Relaxed point defects in TiS3 (P21/m)

Each is one defect in a periodic cell, named by the atoms that it adds and removes. Nearby atoms may have rearranged, and its site needn't be the most stable one. Unless it was free, the lattice is the bulk crystal's, which may come from another functional.

One interstitial N atom (NS36Ti12, atomic moments summing to 0.7 μB), loosely relaxed in r2SCAN+rVV10:
49
Lattice="3.8394 0 8.75 9.9918 0 0.0164 0 10.2076 0" pbc="T T T"
S 1.66 2.567 1.529
S 4.618 2.572 1.506
S 6.641 2.595 1.548
S 9.634 2.579 1.542
S 1.647 5.968 1.545
S 4.6 5.976 1.516
S 6.622 5.971 1.505
S 1.662 9.371 1.533
S 4.622 9.372 1.512
S 9.636 9.378 1.541
S 9.621 5.979 1.573
S 6.643 9.336 1.564
Ti 5.621 0.866 3.01
Ti 10.633 0.867 3.04
Ti 5.611 4.284 3.01
Ti 5.614 7.658 3.025
Ti 10.632 4.258 3.058
Ti 10.634 7.684 3.059
S 8.087 0.868 3.847
S 3.142 0.868 3.928
S 3.131 4.265 3.935
S 8.124 4.286 3.918
S 3.133 7.68 3.938
S 8.125 7.669 3.919
S 5.627 2.599 4.763
S 10.624 2.557 4.83
S 5.628 5.972 4.803
S 10.623 5.978 4.833
S 5.625 9.358 4.77
S 10.624 9.399 4.831
Ti 8.066 2.546 5.65
Ti 3.189 2.555 5.725
Ti 3.133 5.973 5.703
Ti 8.131 5.985 5.705
Ti 3.186 9.393 5.729
Ti 8.058 9.419 5.653
N 8.846 0.896 6.701
S 4.455 0.875 7.106
S 6.99 0.871 7.15
S 9.116 4.21 7.177
S 4.154 4.285 7.212
S 7.1 4.271 7.174
S 12.128 4.263 7.215
S 4.153 7.671 7.212
S 7.098 7.674 7.189
S 12.128 7.683 7.22
S 9.114 7.766 7.186
S 12.227 0.874 7.317
S 10.005 0.837 7.775

One interstitial B atom (BS36Ti12, charge +3), loosely relaxed in r2SCAN+rVV10:
49
Lattice="3.8394 0 8.75 9.9918 0 0.0164 0 10.2076 0" pbc="T T T"
S 1.565 9.353 1.419
S 1.689 2.546 1.508
S 6.738 2.594 1.519
S 9.663 2.571 1.531
S 6.739 5.896 1.526
S 9.664 5.937 1.525
S 1.691 5.955 1.512
S 4.713 2.553 1.561
S 4.714 5.944 1.568
S 4.583 9.357 1.602
S 6.618 9.355 1.625
S 9.546 9.359 1.553
Ti 10.614 0.846 2.995
Ti 10.688 4.25 3.04
Ti 10.611 7.654 2.995
Ti 5.803 1.003 3.066
Ti 5.717 4.241 3.062
Ti 5.805 7.499 3.062
B 4.029 9.353 3.552
S 3.071 0.769 3.844
S 3.066 7.731 3.846
S 8.189 0.865 3.948
S 3.21 4.249 3.919
S 8.187 7.634 3.948
S 8.196 4.252 3.953
S 5.472 9.355 4.746
S 10.716 2.546 4.813
S 10.715 5.966 4.812
S 10.655 9.36 4.838
S 5.693 2.558 4.866
S 5.689 5.943 4.86
Ti 3.183 2.576 5.722
Ti 8.215 2.571 5.74
Ti 3.182 5.932 5.72
Ti 8.216 5.939 5.743
Ti 8.302 9.359 5.721
Ti 3.011 9.358 5.874
S 7.165 0.82 7.16
S 4.143 0.852 7.217
S 4.21 4.253 7.19
S 9.235 4.251 7.221
S 12.18 4.256 7.219
S 4.143 7.649 7.217
S 7.164 7.694 7.161
S 9.184 0.86 7.263
S 12.11 0.914 7.279
S 7.215 4.257 7.267
S 9.183 7.645 7.263
S 12.109 7.598 7.279

One interstitial B atom (BS36Ti12, charge +1), loosely relaxed in r2SCAN+rVV10:
49
Lattice="3.8394 0 8.75 9.9918 0 0.0164 0 10.2076 0" pbc="T T T"
S 6.721 2.58 1.524
S 9.608 2.583 1.537
S 6.72 5.921 1.526
S 9.607 5.923 1.534
S 1.632 2.531 1.551
S 4.706 2.541 1.575
S 1.632 5.966 1.552
S 4.706 5.966 1.577
S 1.707 9.352 1.579
S 4.628 9.357 1.575
S 7.108 9.356 1.645
S 9.205 9.356 1.671
B 3.169 9.354 2.707
Ti 5.819 0.826 3.001
Ti 10.513 0.826 3.013
Ti 5.818 7.677 3.002
Ti 10.513 7.673 3.015
Ti 5.696 4.25 3.074
Ti 10.635 4.251 3.077
S 3.177 0.75 3.803
S 3.175 7.753 3.803
S 3.169 4.253 3.909
S 8.163 0.892 4
S 8.163 4.251 3.987
S 8.162 7.609 4
S 5.663 2.537 4.825
S 10.674 2.539 4.828
S 5.663 5.972 4.824
S 10.673 5.969 4.828
S 5.699 9.359 4.827
S 10.631 9.358 4.833
Ti 3.176 2.574 5.693
Ti 3.175 5.937 5.692
Ti 3.171 9.356 5.738
Ti 8.163 2.566 5.777
Ti 8.164 5.943 5.778
Ti 8.163 9.359 5.766
S 4.179 0.856 7.173
S 12.146 0.866 7.184
S 4.189 4.254 7.162
S 12.157 4.258 7.188
S 4.183 7.646 7.169
S 12.151 7.648 7.192
S 9.179 7.659 7.247
S 7.156 0.85 7.267
S 9.175 0.849 7.251
S 7.16 4.253 7.287
S 9.183 4.253 7.261
S 7.16 7.658 7.271

One interstitial B atom (BS36Ti12, charge -1), loosely relaxed in r2SCAN+rVV10:
49
Lattice="3.8394 0 8.75 9.9918 0 0.0164 0 10.2076 0" pbc="T T T"
S 1.623 2.524 1.531
S 6.714 2.57 1.508
S 9.597 2.591 1.538
S 6.714 5.919 1.514
S 9.6 5.922 1.531
S 1.627 5.956 1.536
S 4.697 2.543 1.565
S 4.699 5.975 1.568
S 1.708 9.346 1.586
S 4.623 9.358 1.583
S 9.222 9.355 1.637
S 7.114 9.353 1.653
B 3.17 9.354 2.738
Ti 5.822 0.822 2.992
Ti 10.495 0.82 2.994
Ti 5.824 7.679 2.998
Ti 10.497 7.671 2.997
Ti 5.696 4.25 3.061
Ti 10.64 4.248 3.072
S 3.179 0.774 3.785
S 3.172 7.734 3.787
S 3.173 4.255 3.903
S 8.162 0.883 3.995
S 8.167 4.252 3.978
S 8.165 7.62 3.998
S 5.667 2.536 4.819
S 10.666 2.534 4.824
S 5.666 5.971 4.82
S 10.663 5.971 4.826
S 5.691 9.357 4.825
S 10.632 9.357 4.82
Ti 3.173 2.576 5.705
Ti 3.173 5.937 5.707
Ti 3.171 9.361 5.728
Ti 8.163 2.563 5.773
Ti 8.163 5.951 5.775
Ti 8.16 9.36 5.768
S 4.183 0.845 7.198
S 12.157 0.865 7.211
S 4.19 4.246 7.19
S 12.165 4.263 7.222
S 4.19 7.651 7.189
S 12.164 7.668 7.221
S 9.181 0.843 7.261
S 7.16 0.86 7.276
S 9.188 4.247 7.26
S 7.164 4.261 7.288
S 7.167 7.666 7.285
S 9.187 7.652 7.254

One interstitial B atom (BS36Ti12, atomic moments summing to 0.8 μB), loosely relaxed in r2SCAN+rVV10:
49
Lattice="3.8394 0 8.75 9.9918 0 0.0164 0 10.2076 0" pbc="T T T"
S 1.624 2.527 1.541
S 6.719 2.574 1.513
S 9.599 2.586 1.542
S 6.719 5.921 1.517
S 9.602 5.924 1.534
S 1.628 5.962 1.546
S 4.703 2.54 1.571
S 4.705 5.971 1.574
S 1.71 9.35 1.587
S 4.622 9.358 1.58
S 7.107 9.354 1.634
S 9.207 9.358 1.673
B 3.168 9.354 2.727
Ti 5.819 0.825 2.997
Ti 10.515 0.829 3.013
Ti 5.819 7.679 3
Ti 10.514 7.668 3.014
Ti 5.692 4.25 3.066
Ti 10.638 4.249 3.075
S 3.18 0.76 3.793
S 3.177 7.747 3.794
S 3.169 4.255 3.903
S 8.163 0.888 3.994
S 8.162 4.251 3.977
S 8.162 7.611 3.993
S 5.67 2.539 4.819
S 10.668 2.543 4.827
S 5.669 5.969 4.818
S 10.666 5.965 4.827
S 5.701 9.358 4.823
S 10.629 9.357 4.828
Ti 3.175 2.589 5.701
Ti 3.175 5.923 5.703
Ti 3.173 9.359 5.732
Ti 8.164 2.565 5.764
Ti 8.165 5.946 5.766
Ti 8.163 9.358 5.757
S 4.177 0.85 7.193
S 9.177 0.845 7.246
S 12.152 0.862 7.204
S 4.187 4.252 7.202
S 9.186 4.251 7.249
S 12.163 4.259 7.231
S 4.183 7.653 7.185
S 9.182 7.656 7.241
S 12.158 7.66 7.214
S 7.156 0.852 7.26
S 7.161 4.256 7.277
S 7.161 7.661 7.268

One interstitial B atom (BS36Ti12, charge +2, atomic moments summing to 0.8 μB), relaxed in r2SCAN+rVV10:
49
Lattice="3.8394 0 8.75 9.9918 0 0.0164 0 10.2076 0" pbc="T T T"
S 1.568 9.35 1.427
S 1.686 2.542 1.517
S 4.707 2.568 1.532
S 6.728 2.595 1.483
S 9.659 2.574 1.548
S 4.708 5.936 1.53
S 6.729 5.894 1.483
S 9.662 5.942 1.54
S 1.689 5.952 1.522
S 6.607 9.35 1.648
S 4.578 9.357 1.609
S 9.547 9.362 1.558
Ti 10.619 0.844 3.006
Ti 10.616 7.655 3.007
Ti 5.791 1.045 3.063
Ti 5.718 4.248 3.055
Ti 10.69 4.249 3.054
Ti 5.793 7.452 3.06
B 4.039 9.354 3.545
S 3.08 0.78 3.849
S 8.192 0.871 3.944
S 8.202 4.249 3.948
S 3.198 4.251 3.924
S 8.189 7.628 3.944
S 3.074 7.724 3.851
S 5.474 9.352 4.733
S 10.714 2.544 4.823
S 10.712 5.969 4.82
S 10.659 9.361 4.841
S 5.688 2.57 4.875
S 5.684 5.928 4.873
Ti 3.184 2.582 5.732
Ti 8.211 2.573 5.737
Ti 3.183 5.925 5.73
Ti 8.21 5.937 5.735
Ti 8.298 9.361 5.706
Ti 3.028 9.358 5.867
S 4.148 0.849 7.225
S 7.165 0.819 7.152
S 4.209 4.251 7.204
S 9.242 4.251 7.208
S 12.179 4.259 7.243
S 4.149 7.649 7.221
S 9.185 7.643 7.249
S 7.167 7.697 7.153
S 9.184 0.855 7.258
S 12.115 0.908 7.285
S 7.223 4.258 7.27
S 12.116 7.608 7.286
